Relaxed crystal structures

YHg3 (P63/mmc), relaxed in PBE:
{"group": "P6_3/mmc", "cell": {"a": 6.658, "c": 5.011}, "sites": [["Y", "2c", "1/3", "2/3", 0.25], ["Hg", "6h", 0.8338, 0.6676, 0.25]]}

YAl3 (P63/mmc), relaxed in PBE:
{"group": "P6_3/mmc", "cell": {"a": 6.286, "c": 4.62}, "sites": [["Y", "2c", "1/3", "2/3", 0.25], ["Al", "6h", 0.8537, 0.7074, 0.25]]}

ZrPt3 (P63/mmc), relaxed in PBE:
{"group": "P6_3/mmc", "cell": {"a": 5.726, "c": 4.673}, "sites": [["Zr", "2c", "1/3", "2/3", 0.25], ["Pt", "6h", 0.8358, 0.6716, 0.25]]}

HfPt3 (P63/mmc), relaxed in PBE:
{"group": "P6_3/mmc", "cell": {"a": 5.71, "c": 4.66}, "sites": [["Hf", "2c", "1/3", "2/3", 0.25], ["Pt", "6h", 0.8356, 0.6712, 0.25]]}

YPt3 (P63/mmc), relaxed in PBE:
{"group": "P6_3/mmc", "cell": {"a": 5.865, "c": 4.767}, "sites": [["Y", "2c", "1/3", "2/3", 0.25], ["Pt", "6h", 0.8399, 0.6798, 0.25]]}

HfPd3 (P63/mmc), relaxed in PBE:
{"group": "P6_3/mmc", "cell": {"a": 5.667, "c": 4.661}, "sites": [["Hf", "2c", "1/3", "2/3", 0.25], ["Pd", "6h", 0.8351, 0.6702, 0.25]]}
